Relaxed structures: amorphous SiO2/HfO2 with an oxide layer of 75% Nb and 25% V

Each slab has the added oxide between SiO2 below and HfO2 above. Learned potentials melted, quenched and relaxed it. DFT then relaxed only its middle, for up to 12 steps.

A slab (Hf24Nb6O116Si24V2), relaxed in r2SCAN:
172
Lattice="10.5 0 0 0 10.5 0 0 0 30" pbc="T T F"
O 4.05 3.231 5.27
O 6.595 4.036 5.343
O 1.349 4.02 5.522
O 7.47 6.649 5.533
O 6.12 1.372 5.679
O 5.039 7.69 5.688
O 3.249 5.728 5.753
Si 5.555 2.891 5.855
O 9.084 4.483 5.941
O 6.96 9.418 5.89
Si 2.902 4.169 6.003
Si 7.578 5.099 6.107
Si 6.583 7.89 6.169
O 8.576 0.774 6.361
Si 0.034 3.964 6.507
Si 3.808 7.034 6.517
Si 7.029 0.372 6.616
O 2.605 8.134 6.627
O 0.008 2.388 6.895
O 0.534 10.145 6.859
Si 9.966 0.881 7.171
O 5.448 2.96 7.461
Si 1.488 8.949 7.512
O 2.979 3.756 7.594
O 6.995 5.216 7.642
O 0.316 5.029 7.698
O 6.71 7.757 7.794
O 4.504 6.445 7.891
O 0.514 7.755 8.068
O 6.599 0.377 8.24
Si 4.164 3.02 8.418
Si 6.077 6.374 8.361
O 2.411 9.719 8.598
O 9.461 0.794 8.701
Si 0.559 6.25 8.709
O 3.743 1.508 8.826
O 1.287 1.687 9.122
Si 2.489 0.647 9.377
O 1.97 6.161 9.501
Si 10.27 1.796 9.672
O 9.87 3.336 9.659
O 4.846 3.739 9.77
O 9.801 5.934 9.798
O 6.233 6.375 9.936
O 7.592 4.12 10.378
Si 9.165 4.549 10.445
Si 6.077 3.733 10.862
O 2.245 0.294 10.995
Si 2.387 6.418 11.032
O 10.253 1.299 11.212
O 3.956 6.559 11.218
Si 5.535 6.385 11.369
O 6.05 2.293 11.615
O 1.821 7.823 11.603
Si 0.89 0.41 11.902
O 1.689 5.261 11.942
O 9.617 4.566 12.036
O 5.759 4.899 11.985
O 6.24 7.607 12.169
O 0.124 9.541 12.331
O 5.965 10.34 12.63
Si 0.31 5.315 12.82
Si 0.805 8.169 12.803
Si 6.077 1.429 12.96
O 10.373 6.88 13.065
Si 5.877 8.818 13.158
O 1.271 1.12 13.33
O 4.278 8.545 13.429
O 7.441 1.697 13.799
O 4.901 1.934 14.014
O 1.596 8.531 14.21
O 0.752 4.708 14.276
O 6.779 8.618 14.489
O 3.007 6.252 14.553
V 3.215 7.969 14.648
V 1.77 1.115 14.979
O 3.045 0.109 15.274
O 2.424 2.728 15.303
O 9.35 2.942 15.455
Nb 2.234 4.733 15.48
Nb 7.998 1.927 15.603
O 8.323 10.393 15.749
Nb 4.615 2.537 15.803
O 4.154 4.319 15.898
Si 7.023 9.356 15.906
O 4.035 8.248 16.056
O 0.548 0.865 16.208
O 6.411 2.811 16.274
O 5.751 10.276 16.278
O 9.368 5.967 16.435
O 10.124 8.823 16.576
O 1.732 5.184 17.137
O 7.437 8.3 17.101
O 4.016 1.485 17.256
Nb 3.949 9.971 17.282
Nb 9.78 0.026 17.383
Nb 9.365 7.333 17.446
O 2.238 9.202 17.456
O 8.43 1.407 17.702
O 4.851 9.008 18.55
O 0.376 7.164 18.816
O 0.536 0.243 18.924
O 8.901 9.551 18.89
O 0.622 3.392 19.122
O 5.857 3.594 19.104
O 8.344 6.845 19.143
O 3.092 3.486 19.172
O 5.855 6.789 19.173
O 2.94 6.922 19.242
O 3.152 0.14 19.28
O 8.374 3.654 19.266
Hf 1.843 5.136 19.287
Hf 6.925 8.604 19.299
O 6.464 0.074 19.379
Hf 7.101 1.979 19.354
Hf 1.949 8.679 19.368
Hf 1.869 1.81 19.597
Hf 7.002 5.202 19.673
Hf 4.458 3.496 20.692
Hf 9.794 3.49 20.652
O 0.378 5.324 20.718
Hf 4.444 6.962 20.671
Hf 9.735 7.04 20.691
Hf 4.699 10.422 20.676
Hf 9.728 10.402 20.673
O 0.452 8.773 20.826
O 8.376 1.64 20.94
O 5.607 1.794 20.859
O 0.395 1.674 20.991
O 5.692 8.647 20.977
O 3.076 5.202 21.087
O 5.619 5.199 21.11
O 3.168 8.747 21.077
O 8.348 8.702 21.117
O 3.094 1.82 21.187
O 8.385 5.308 21.188
O 4.26 3.48 22.796
O 9.509 3.481 22.791
O 4.258 6.978 22.79
O 9.507 6.979 22.784
O 4.263 10.483 22.796
O 9.511 10.484 22.789
O 1.73 3.481 22.99
O 6.979 3.478 22.989
O 1.726 6.981 22.979
O 6.978 6.98 22.979
O 1.733 10.483 22.989
O 6.98 10.479 22.986
Hf 2.846 1.732 23.28
Hf 8.095 1.73 23.273
Hf 2.844 5.232 23.274
Hf 8.094 5.23 23.268
Hf 2.844 8.73 23.271
Hf 8.094 8.729 23.266
Hf 0.255 3.481 24.379
Hf 5.507 3.479 24.381
Hf 0.255 6.98 24.371
Hf 5.507 6.978 24.374
Hf 0.257 10.479 24.377
Hf 5.508 10.477 24.38
O 9.456 5.235 24.747
O 4.21 8.728 24.746
O 9.459 8.731 24.741
O 1.4 1.731 24.804
O 4.209 1.733 24.76
O 6.652 1.727 24.8
O 9.458 1.732 24.751
O 1.399 5.233 24.798
O 4.208 5.233 24.751
O 6.652 5.231 24.796
O 1.401 8.727 24.796
O 6.653 8.726 24.796

A slab (Hf24Nb6O116Si24V2), relaxed in r2SCAN:
172
Lattice="10.5 0 0 0 10.5 0 0 0 30" pbc="T T F"
O 5.556 5.339 5.363
O 2.915 6.08 5.39
O 3.831 10.454 5.402
O 4.749 7.971 5.484
O 6.627 9.704 5.506
O 1.243 9.675 5.637
O 7.293 3.114 5.915
Si 4.431 6.442 5.868
O 9.223 9.119 5.905
Si 5.069 9.499 5.942
O 1.045 4.351 6.024
O 0.517 7.113 6.022
Si 2.395 0.167 6.2
O 1.891 1.73 6.255
O 9.864 2.401 6.327
Si 1.555 5.878 6.279
Si 6.113 4.17 6.361
Si 0.204 8.68 6.414
Si 7.862 9.688 6.583
Si 0.844 2.901 6.76
O 4.822 3.277 6.834
Si 8.362 2.306 6.893
O 8.015 0.734 7.072
O 4.457 6.346 7.482
O 5.171 9.845 7.541
O 6.718 4.893 7.7
O 2.683 10.059 7.687
O 7.599 8.615 7.798
O 1.917 5.953 7.861
O 0.293 8.938 8.021
Si 4.509 2.993 8.413
O 8.348 3.036 8.363
O 0.941 3.118 8.373
Si 3.371 5.82 8.545
Si 4.021 10.445 8.523
O 3.85 1.557 8.612
Si 7.117 3.914 8.944
O 3.652 4.265 8.963
O 5.875 2.924 9.232
Si 7.753 8.774 9.392
Si 0.023 8.418 9.556
O 9.014 7.812 9.73
Si 1.537 3.512 9.784
O 8.217 10.304 9.802
O 3.72 6.527 9.935
O 4.141 9.872 9.971
O 1.052 7.324 10.082
O 6.368 8.353 10.099
O 7.482 4.613 10.344
O 1.047 4.847 10.393
O 0.128 9.696 10.531
O 1.925 2.336 10.756
Si 5.223 9.167 10.93
Si 9.339 0.071 10.979
O 9.986 1.545 11.165
Si 1.005 6.255 11.313
Si 3.885 6.645 11.589
O 4.317 8.202 11.817
O 5.977 10.302 11.764
Si 0.872 1.879 11.989
Si 7.44 4.368 11.984
O 2.405 6.301 12.111
O 4.993 5.815 12.349
O 8.622 10.1 12.344
O 6.239 3.32 12.369
O 8.808 3.654 12.446
O 10.34 6.335 12.352
O 1.422 0.618 12.784
O 7.403 5.767 12.807
O 0.725 3.172 12.919
Si 7.101 10.051 12.93
O 6.859 8.531 13.445
O 0.935 8.451 13.495
Si 9.829 3.562 13.707
Nb 6.138 6.817 13.791
O 6.859 0.772 13.911
Nb 6.055 2.559 14.139
V 1.281 9.935 14.145
Nb 0.153 6.694 14.41
O 4.312 7.294 14.363
O 9.97 4.894 14.572
O 9.525 2.319 14.711
O 4.546 3.172 14.915
O 7.297 3.624 14.859
O 2.81 9.776 14.942
O 0.159 10.189 15.324
O 9.622 7.731 15.434
O 6.591 6.448 15.513
O 1.582 6.518 15.472
V 3.942 8.515 15.542
O 5.345 9.342 15.819
O 6.468 1.63 16.242
Nb 8.282 2.333 16.197
O 2.935 1.78 16.74
O 7.771 8.876 16.814
Hf 4.179 3.202 16.987
O 3.396 7.891 16.973
Hf 9.807 9.184 17.086
O 8.83 0.796 17.191
O 3.089 4.752 17.234
O 8.48 3.652 17.36
Nb 6.932 7.041 17.456
Hf 6.452 10.275 17.478
Hf 1.954 6.332 17.633
O 8.478 6.345 17.933
O 0.606 7.987 18.004
O 0.661 0.013 18.086
Hf 2.612 0.451 18.147
O 4.561 10.33 18.206
O 5.797 5.882 18.355
O 5.32 2.714 18.526
O 6.118 8.479 18.626
O 0.484 5.3 18.675
O 10.349 2.487 18.936
O 9.211 9.486 19.107
O 7.153 0.566 19.181
Hf 9.16 4.422 19.195
Nb 9.15 1.013 19.282
O 2.637 6.674 19.433
O 2.648 1.654 19.586
O 2.62 9.407 19.749
Hf 0.602 9.047 19.937
O 8.106 2.583 19.996
Hf 4.621 9.216 20.003
O 7.799 5.351 20.226
Hf 6.07 2.155 20.262
Hf 5.93 5.708 20.422
Hf 1.235 2.557 20.545
Hf 1.345 5.704 20.55
O 2.402 4.066 20.746
O 10.374 0.553 20.769
O 5.041 0.479 20.887
O 5.247 3.944 20.918
O 10.296 4.149 20.916
O 0.087 7.413 20.879
O 5 7.464 20.921
O 1.043 2.252 22.579
O 6.293 2.252 22.577
O 1.044 5.752 22.581
O 6.294 5.754 22.579
O 1.047 9.247 22.584
O 6.295 9.25 22.58
O 3.766 2.26 22.773
O 9.016 2.251 22.771
O 3.765 5.763 22.775
O 9.017 5.755 22.775
O 3.766 9.258 22.774
O 9.018 9.252 22.774
Hf 4.881 0.508 23.061
Hf 10.132 0.503 23.062
Hf 4.881 4.011 23.061
Hf 10.131 4.003 23.062
Hf 4.884 7.509 23.063
Hf 10.135 7.504 23.066
Hf 2.296 2.258 24.163
Hf 7.544 2.252 24.162
Hf 2.296 5.759 24.167
Hf 7.546 5.753 24.164
Hf 2.299 9.256 24.168
Hf 7.547 9.252 24.164
O 1 0.508 24.537
O 6.249 0.506 24.536
O 1 4.009 24.537
O 6.25 4.007 24.535
O 1.005 7.503 24.542
O 6.254 7.504 24.537
O 3.442 0.51 24.586
O 8.691 0.502 24.586
O 3.442 4.01 24.587
O 8.691 4.001 24.585
O 3.448 7.511 24.594
O 8.696 7.504 24.592

A slab (Hf24Nb6O116Si24V2), relaxed in r2SCAN:
172
Lattice="10.5 0 0 0 10.5 0 0 0 30" pbc="T T F"
O 7.792 6.409 5.382
O 9.318 0.576 5.495
O 6.5 4.325 5.535
O 5.131 6.697 5.49
O 0.735 9.336 5.519
O 4.4 3.028 5.572
O 9.634 3.344 5.666
O 7.236 1.981 5.82
O 1.735 3.892 5.757
O 2.828 7.731 5.779
O 10.344 5.91 5.873
Si 6.416 5.857 5.956
Si 5.953 2.95 6.137
O 9.013 8.357 6.135
Si 8.843 1.992 6.156
Si 9.833 9.723 6.232
Si 0.259 4.372 6.276
Si 9.035 6.769 6.337
Si 2.049 9.017 6.377
Si 3.193 3.701 6.485
O 2.794 10.474 6.484
Si 3.943 6.858 6.592
O 3.531 5.275 6.966
O 3.059 2.506 7.607
O 6.294 5.914 7.586
O 9.304 1.963 7.725
O 5.747 2.725 7.726
Si 2.815 0.906 7.837
O 4.352 7.884 7.829
O 9.842 10.011 7.832
O 0.318 4.396 7.904
O 8.743 6.346 7.91
O 1.593 8.544 7.859
O 1.346 0.961 8.528
Si 10.226 0.905 8.559
O 3.918 0.04 8.722
Si 7.461 5.685 8.688
O 7.516 4.09 9.005
Si 4.241 8.961 9.068
Si 6.356 2.988 9.169
O 1.431 6.352 9.294
Si 0.558 4.995 9.431
Si 1.576 7.96 9.36
O 5.662 9.038 9.818
O 6.934 1.716 9.987
O 5.108 3.605 9.966
O 6.804 6.39 9.98
O 3.017 8.389 9.999
O 9.823 1.06 10.086
O 0.332 8.606 10.148
O 9.674 5.383 10.256
O 1.333 4.026 10.503
O 8.193 8.893 10.711
Si 6.618 9.033 11.118
Si 9.706 8.726 11.3
Si 6.378 6.202 11.542
Si 6.986 1.483 11.609
Si 4.863 3.597 11.556
Si 9.967 1.116 11.691
O 3.383 2.976 11.751
Si 9.311 5.768 11.811
Si 1.783 3.306 11.907
O 6.471 10.46 11.905
O 5.168 5.175 11.959
O 6.135 7.743 12.02
O 0.766 2.022 12.098
O 9.741 7.317 12.118
O 8.507 1.695 12.177
O 5.965 2.591 12.249
O 7.728 5.563 12.151
O 10.078 10.054 12.178
O 9.917 4.735 12.869
O 1.927 4.149 13.309
O 3.454 8.886 14.465
Hf 9.081 4.542 14.662
O 6.706 8.767 14.696
O 1.18 10.329 14.785
O 7.884 6.066 14.943
O 7.941 2.909 15.109
Nb 2.152 4.116 15.21
O 3.02 2.481 15.305
O 0.046 3.008 15.256
O 0.484 5.551 15.278
Nb 5.053 9.31 15.358
O 5.638 0.738 15.472
V 2.129 9.422 15.642
O 3.418 5.144 16
O 1.504 7.769 15.985
Hf 7.317 7.485 16.146
Nb 7.154 1.705 16.328
O 5.485 3.241 16.397
O 8.329 0.298 16.538
O 3.498 10.306 16.508
O 5.264 7.996 16.6
O 9.229 8.005 16.559
Nb 0.19 6.727 16.746
Hf 4.157 1.73 16.767
O 9.303 4.831 16.924
Nb 10.176 2.928 17.081
O 1.495 3.64 17.137
O 1.077 9.786 17.378
Hf 5.14 4.832 17.513
O 6.822 5.909 17.489
O 8.191 2.714 17.784
O 5.959 1.349 17.964
O 10.268 1.282 17.973
Hf 9.336 9.809 18.113
O 7.306 8.793 18.24
O 0.897 5.878 18.266
O 3.435 2.574 18.513
O 2.757 7.992 18.523
Hf 8.126 4.642 18.646
O 10.378 8.058 18.679
O 3.74 5.351 18.918
V 1.645 9.291 18.936
O 6.278 3.946 18.968
O 10.393 3.577 19.054
Hf 1.966 4.126 19.074
O 2.845 10.409 19.353
O 8.166 0.376 19.571
Hf 6.727 1.964 19.805
O 0.215 10.271 19.788
O 8.859 5.806 19.983
Nb 6.78 9.179 19.974
Hf 10.183 1.738 20.095
Hf 3.353 6.968 20.131
Hf 0.064 6.704 20.166
O 5.529 0.264 20.272
Hf 3.646 1.457 20.28
O 1.694 2.535 20.515
O 1.735 5.538 20.544
O 5.162 8.067 20.461
O 8.477 2.844 20.563
O 5.047 2.777 20.716
O 1.648 8.15 20.663
O 8.33 8.444 20.662
O 3.328 1.669 22.291
O 6.829 1.67 22.293
O 10.331 1.668 22.291
O 3.331 6.921 22.283
O 6.832 6.921 22.285
O 10.331 6.92 22.283
O 3.327 4.195 22.479
O 6.829 4.197 22.481
O 10.331 4.195 22.481
O 3.335 9.448 22.48
O 6.834 9.45 22.477
O 10.33 9.447 22.481
Hf 1.579 3.078 22.773
Hf 5.078 3.081 22.771
Hf 8.579 3.08 22.772
Hf 1.583 8.332 22.764
Hf 5.084 8.332 22.764
Hf 8.581 8.332 22.767
Hf 3.333 0.416 23.874
Hf 6.832 0.416 23.875
Hf 10.331 0.415 23.875
Hf 3.33 5.668 23.867
Hf 6.83 5.669 23.869
Hf 10.332 5.668 23.869
O 1.578 1.709 24.249
O 5.076 1.713 24.247
O 8.582 1.711 24.247
O 1.579 6.961 24.236
O 5.081 6.964 24.238
O 8.583 6.962 24.241
O 1.581 4.519 24.298
O 5.078 4.523 24.293
O 8.579 4.521 24.296
O 1.583 9.766 24.294
O 5.085 9.769 24.296
O 8.579 9.767 24.299

A slab (Hf24Nb6O116Si24V2), relaxed in r2SCAN:
172
Lattice="10.5 0 0 0 10.5 0 0 0 30" pbc="T T F"
O 3.676 7.601 5.288
O 3.082 10.198 5.421
O 5.307 5.463 5.503
O 2.122 2.226 5.584
O 2.661 4.949 5.578
O 0.123 4.007 5.779
O 5.762 9.239 5.794
Si 3.829 6.07 5.885
O 0.396 0.261 6.012
O 7.866 4.524 6.037
O 7.292 7.121 6.028
Si 4.127 9.036 5.967
O 8.884 2.026 6.137
Si 1.704 3.715 6.141
O 8.358 9.813 6.091
Si 1.979 0.696 6.16
Si 6.698 5.622 6.384
Si 9.169 3.607 6.462
Si 7.172 8.71 6.46
Si 9.377 0.523 6.59
O 3.804 6.419 7.468
O 4.008 9.13 7.583
O 1.901 3.538 7.744
O 2.336 0.606 7.755
O 6.119 5.39 7.935
O 9.402 3.874 8.047
O 7.287 8.563 8.094
O 9.405 0.626 8.217
O 8.967 6.445 8.331
Si 3.455 10.267 8.579
Si 4.685 5.792 8.659
Si 9.754 5.168 8.952
O 0.86 5.498 9.004
Si 8.414 7.812 9.005
O 4.608 0.813 9.101
Si 2.041 4.369 9.116
O 9.72 8.747 9.181
O 3.634 4.701 9.268
Si 9.63 10.314 9.581
O 2.818 9.5 9.834
O 5.029 6.782 9.871
O 0.47 0.255 10.348
O 7.763 7.525 10.432
O 1.614 3.605 10.469
O 9.273 4.892 10.486
Si 4.76 1.137 10.709
O 8.412 10.48 10.661
O 3.413 1.912 11.11
O 6.05 1.988 11.156
Si 4.662 6.816 11.445
Si 3.261 9.372 11.383
O 4.655 10.217 11.527
Si 2.193 2.755 11.703
O 3.454 7.828 11.725
Si 0.774 0.299 11.947
O 4.269 5.354 11.976
Si 7.474 7.46 12.005
Si 8.907 4.773 12.06
O 1.024 1.838 12.302
O 7.938 3.495 12.266
O 5.907 7.352 12.285
O 2.07 9.92 12.316
Si 8.462 10.271 12.287
Si 6.864 2.312 12.548
O 8.17 6.13 12.575
O 7.937 8.814 12.739
O 10.002 10.288 12.77
O 7.638 0.954 12.977
O 2.689 3.556 12.996
O 10.222 4.751 13.035
Si 3.388 4.979 13.278
O 2.194 6.063 13.42
O 5.869 2.666 13.759
Nb 0.517 5.949 14.329
O 10.39 7.635 14.29
O 4.289 4.723 14.566
Nb 4.806 3.008 15.356
O 4.423 1.131 15.724
O 9.784 5.562 15.818
O 1.781 5.692 15.884
O 9.478 10.324 16.006
Hf 9.615 8.373 16.102
O 3.264 3.383 16.636
O 5.924 3.519 16.63
O 6.926 0.134 16.692
O 8.947 2.915 16.67
Nb 5.162 0.029 17.097
O 4.476 5.681 17.076
O 8.09 7.92 17.215
O 7.53 5.336 17.312
O 0.547 8.166 17.304
O 4.386 8.85 17.343
Nb 8.799 0.93 17.382
Nb 9.365 4.566 17.37
Nb 2.507 4.902 17.355
O 0.77 4.045 17.716
V 5.903 5.172 17.79
O 10.385 1.396 18.209
O 7.483 2.126 18.473
O 4.969 0.998 18.667
O 9.858 6.051 18.785
O 2.549 6.45 18.802
O 5.941 6.656 18.927
O 8.492 10.23 18.867
Hf 7.706 8.115 19.122
O 5.699 4.165 19.23
Hf 0.827 7.716 19.218
O 2.507 1.496 19.325
O 2.7 3.964 19.318
Hf 4.197 8.049 19.281
O 5.964 9.168 19.322
O 9.262 3.731 19.403
O 2.418 9.046 19.359
Hf 0.856 2.647 19.469
Hf 4.22 2.533 19.843
O 9.566 8.361 19.868
V 7.718 2.637 20.041
O 6.153 2.028 20.641
O 7.765 6.537 20.646
Hf 9.516 5.354 20.703
Hf 2.354 0.028 20.812
O 0.574 1.108 20.805
Hf 2.534 5.349 20.838
O 4.219 6.556 20.833
Hf 9.534 10.186 20.819
Hf 5.815 0.014 20.875
O 8.601 1.54 20.856
Hf 5.991 5.493 20.863
O 0.823 6.437 20.896
O 0.76 3.93 21.178
O 4.222 9.196 21.174
O 4.028 1.172 21.283
O 7.63 4.109 21.286
O 7.612 9.444 21.314
O 4.239 4.025 21.355
O 0.799 9.192 21.357
O 2.456 5.169 22.961
O 5.959 5.172 22.963
O 9.448 5.17 22.965
O 2.454 10.418 22.957
O 5.955 10.421 22.951
O 9.445 10.42 22.953
O 2.459 2.64 23.15
O 5.956 2.643 23.155
O 9.454 2.644 23.153
O 2.458 7.89 23.153
O 5.96 7.89 23.156
O 9.456 7.89 23.153
Hf 0.707 3.757 23.442
Hf 4.207 3.757 23.444
Hf 7.705 3.76 23.447
Hf 0.706 9.005 23.438
Hf 4.21 9.004 23.437
Hf 7.707 9.006 23.437
Hf 2.457 1.168 24.54
Hf 5.955 1.166 24.54
Hf 9.453 1.169 24.539
Hf 2.458 6.42 24.545
Hf 5.959 6.419 24.549
Hf 9.456 6.42 24.549
O 0.708 5.123 24.917
O 4.207 5.122 24.919
O 7.704 5.123 24.927
O 0.699 10.373 24.91
O 4.209 10.37 24.91
O 7.702 10.373 24.911
O 0.708 2.313 24.962
O 4.204 2.312 24.969
O 7.705 2.315 24.969
O 0.707 7.566 24.967
O 4.208 7.565 24.967
O 7.71 7.568 24.971

A slab (Hf24Nb6O116Si24V2), relaxed in r2SCAN:
172
Lattice="10.5 0 0 0 10.5 0 0 0 30" pbc="T T F"
O 2.317 4.683 5.334
O 4.77 3.497 5.527
O 10.159 4.002 5.496
O 4.715 6.122 5.605
O 7.372 3.883 5.886
Si 3.841 4.795 5.926
O 1.594 2.268 6.108
Si 1.159 3.825 6.123
O 6.919 7.622 6.138
O 6.469 1.469 6.36
Si 6.066 3.047 6.41
Si 8.874 3.632 6.448
O 2.811 0.039 6.48
O 8.157 9.908 6.481
Si 5.41 7.195 6.615
O 8.982 2.022 6.741
O 4.389 8.449 6.683
O 9.612 7.793 6.895
Si 7.846 0.887 7.037
Si 8.081 8.376 7.022
Si 2.26 1.358 7.257
Si 3.17 9.232 7.374
O 3.602 4.779 7.526
O 1.856 8.238 7.54
O 1.033 4.197 7.709
O 8.996 4.578 7.771
O 5.712 3.369 7.982
Si 0.318 7.854 8.016
O 3.384 2.216 8.069
O 5.585 6.609 8.13
O 1.217 0.791 8.359
Si 4.162 3.597 8.468
O 7.768 0.681 8.623
Si 10.361 4.846 8.623
O 7.567 8.204 8.582
O 3.718 9.927 8.75
O 0.245 6.421 8.789
O 10.392 9.069 8.992
Si 6.405 7.381 9.314
Si 0.442 10.496 9.57
O 3.863 3.862 9.989
O 10.389 4.084 10.02
Si 8.132 1.199 10.115
O 5.594 8.535 10.057
O 9.692 0.787 10.217
Si 4.202 9.307 10.164
O 8.112 2.81 10.401
O 6.906 6.387 10.476
O 3.15 8.135 10.534
O 1.342 10.213 10.919
Si 9.262 3.726 11.118
O 7.109 0.505 11.178
O 4.472 10.483 11.229
O 2.372 5.677 11.257
Si 3.404 4.443 11.39
O 8.766 5.159 11.681
Si 2.652 7.198 11.745
Si 7.689 6.32 11.892
O 4.756 5.041 12.04
Si 5.746 0.582 12.059
O 8.244 7.791 12.295
O 1.288 7.875 12.253
Si 1.034 9.479 12.343
O 5.366 2.121 12.388
O 9.928 2.962 12.354
O 2.994 3.27 12.43
O 9.998 9.613 12.816
O 3.808 7.234 12.912
O 6.822 5.891 13.203
Si 4.228 2.717 13.36
Si 9.039 8.507 13.522
O 5.799 10.225 13.461
O 1.96 10.038 13.559
O 7.701 2.044 13.706
Nb 5.003 5.962 13.677
Nb 9.254 2.662 14.136
O 0.625 1.752 14.237
O 1.196 5.341 14.152
O 3.684 1.53 14.304
O 4.746 3.914 14.38
O 9.737 7.349 14.407
O 8.203 9.464 14.576
O 9.114 4.464 14.722
O 5.879 7.689 14.684
Nb 1.994 0.876 14.905
V 10.361 5.74 14.942
V 5.67 9.304 14.973
O 3.995 6.024 15.326
O 4.118 9.348 15.556
O 9.085 1.605 15.94
O 2.432 2.72 16.162
Nb 8.43 10.432 16.239
O 1.804 8.408 16.32
Hf 4.213 4.185 16.468
O 0.241 5.662 16.606
O 6.528 9.79 16.552
O 1.216 0.624 16.669
Hf 3.45 7.471 16.705
O 5.82 2.556 16.982
O 9.693 9.45 16.978
O 5.716 5.181 17.194
O 2.964 5.52 17.463
Nb 1.86 2.214 17.878
Hf 1.001 9.204 17.989
O 4.827 8.057 18.124
O 7.933 0.531 18.309
O 3.513 3.136 18.289
O 0.793 3.674 18.385
Hf 1.121 5.817 18.429
O 10.38 7.429 18.403
Nb 6.669 2.235 18.518
O 8.043 3.797 18.491
O 2.357 7.651 18.586
O 2.337 0.394 18.685
O 7.482 7.389 18.666
Hf 6.39 9.224 18.829
Hf 6.671 5.469 18.884
O 5.473 0.728 19.089
O 5.736 3.498 19.605
O 10.374 1.948 19.848
O 10.351 9.433 19.756
Hf 9.403 3.715 20.029
O 10.304 5.538 19.997
O 5.057 5.862 20.002
Hf 9.127 7.409 19.952
Hf 3.814 7.524 20.005
Hf 3.744 0.309 20.129
Hf 9.134 0.443 20.099
Hf 3.85 4.062 20.106
O 2.558 5.634 20.395
O 5.121 9.097 20.355
O 7.868 2.144 20.531
O 7.91 5.628 20.546
O 7.827 9.197 20.456
O 2.951 2.204 20.572
O 2.627 9.164 20.607
O 3.813 0.411 22.17
O 9.065 0.404 22.178
O 3.811 3.913 22.174
O 9.062 3.91 22.178
O 3.807 7.42 22.172
O 9.059 7.409 22.176
O 1.288 0.412 22.365
O 6.539 0.411 22.371
O 1.286 3.913 22.366
O 6.538 3.912 22.372
O 1.282 7.414 22.366
O 6.534 7.412 22.369
Hf 2.404 2.162 22.655
Hf 7.654 2.16 22.664
Hf 2.4 5.665 22.657
Hf 7.651 5.663 22.662
Hf 2.403 9.163 22.654
Hf 7.652 9.161 22.662
Hf 5.066 0.41 23.756
Hf 10.321 0.408 23.758
Hf 5.066 3.91 23.759
Hf 10.318 3.91 23.759
Hf 5.063 7.413 23.757
Hf 10.316 7.411 23.758
O 3.775 2.164 24.127
O 9.027 2.163 24.133
O 3.771 5.667 24.128
O 9.025 5.663 24.132
O 3.774 9.167 24.128
O 9.025 9.16 24.134
O 0.967 2.16 24.179
O 6.215 2.16 24.184
O 0.965 5.662 24.181
O 6.212 5.662 24.184
O 0.967 9.162 24.181
O 6.214 9.159 24.184
